Relaxed structures: AlAs0.9375Sb0.0625/Al0.125Ga0.875As on Al0.3125Ga0.6875As(001)

Each layer is strained to the substrate's lattice, and an alloy is one quasirandom cell.

Bulk Al0.125Ga0.875As, strained in its (001) plane (Al0.125Ga0.875As), relaxed in r2SCAN+rVV10:
{"group": "C2", "cell": {"a": 11.312, "b": 11.312, "c": 11.293, "beta": 90.0}, "sites": [["Al", "4c", 0.125, 0.8748, 0.8749], ["As", "2a", 0, 0.25, 0], ["As", "2a", 0, 0.7501, 0], ["As", "2b", 0, 0.2502, 0.5], ["As", "2b", 0, 0.75, 0.5], ["As", "4c", 0.0001, 0.5, 0.2502], ["As", "4c", 0.0001, 0.9999, 0.75], ["As", "4c", 0.2499, 0.9999, 0], ["As", "4c", 0.2499, 0.4999, 0.4999], ["As", "4c", 0.25, 0.25, 0.75], ["As", "4c", 0.25, 0.2502, 0.2501], ["Ga", "4c", 0.1249, 0.1251, 0.6249], ["Ga", "4c", 0.1249, 0.3751, 0.8749], ["Ga", "4c", 0.1249, 0.3749, 0.3751], ["Ga", "4c", 0.1249, 0.6249, 0.1249], ["Ga", "4c", 0.1251, 0.1251, 0.1253], ["Ga", "4c", 0.1251, 0.8751, 0.3751], ["Ga", "4c", 0.1251, 0.6249, 0.6249]]}

A superlattice of the two layers (28 Al, 47 As, 20 Ga and 1 Sb atoms), relaxed in r2SCAN:
96
Lattice="7.9988 0 0 0 7.9988 0 0 0 34.1476" pbc="T T T"
Al 3.998 4.004 0.749
Al 3.998 7.996 0.747
Al 0.002 0 0.755
Al 0.002 4.001 0.755
As 2.004 4.007 2.172
As 5.995 4.005 2.17
As 2.004 7.993 2.172
As 5.995 7.994 2.169
Al 2.011 2 3.58
Al 5.988 2 3.58
Al 2.001 6 3.602
Al 5.998 6 3.6
As 0 2 4.971
As 4 2 5.02
As 0 6 5.021
As 4 6 5.029
Al 0 0.027 6.41
Al 4 0.003 6.449
Al 0 3.974 6.411
Al 4 3.998 6.449
As 1.98 0.025 7.85
As 6.019 0.025 7.85
As 1.98 3.975 7.85
As 6.019 3.975 7.85
Al 1.901 6 9.225
Al 6.098 6 9.225
Al 1.994 2 9.317
Al 6.005 2 9.317
As 0 2 10.748
As 4 1.999 10.745
Sb 3.999 6 10.749
As 0 5.999 10.751
Al 0 0.006 12.18
Al 0 3.994 12.179
Al 4 0.099 12.273
Al 4 3.9 12.271
As 1.975 0.02 13.647
As 6.024 0.019 13.648
As 1.976 3.979 13.645
As 6.023 3.979 13.646
Al 1.997 5.997 15.046
Al 6.002 5.997 15.048
Al 1.972 2.001 15.087
Al 6.027 2.001 15.087
As 0 1.995 16.523
As 3.999 1.999 16.47
As 0.001 6 16.471
As 3.999 5.999 16.462
Ga 0 4.011 17.912
Ga 3.999 4.002 17.892
Ga 3.998 7.996 17.896
Al 7.998 7.983 17.911
As 2.005 4.003 19.32
As 5.994 4.001 19.32
As 2.002 7.994 19.319
As 5.996 7.995 19.319
Ga 2.003 1.999 20.735
Al 5.995 1.997 20.731
Ga 2.006 5.999 20.74
Ga 5.993 5.998 20.737
As 7.996 1.999 22.145
As 0 5.999 22.149
As 4.001 2.001 22.15
As 4 5.998 22.159
Ga 0.002 0.001 23.565
Ga 3.998 0.002 23.569
Ga 0.001 3.998 23.565
Ga 3.998 3.997 23.569
As 1.999 0 24.983
As 6 0.001 24.982
As 2 3.999 24.982
As 5.999 3.998 24.981
Ga 1.999 2.001 26.398
Ga 6 2.001 26.398
Ga 2 5.997 26.397
Ga 5.999 5.997 26.397
As 0 1.997 27.816
As 3.999 2 27.814
As 0.001 6.001 27.813
As 3.999 5.999 27.813
Ga 3.999 -0.001 29.232
Ga 0 4.001 29.226
Ga 4 4.001 29.229
Al 7.997 7.996 29.23
As 1.997 0 30.645
As 6.001 0.003 30.646
As 1.999 4 30.645
As 6 3.996 30.646
Ga 2 2 32.064
Al 5.998 1.999 32.066
Ga 2 5.999 32.062
Ga 5.999 5.999 32.059
As 4.002 2.002 33.485
As 7.996 2 33.487
As 0 6 33.485
As 4 5.999 33.48
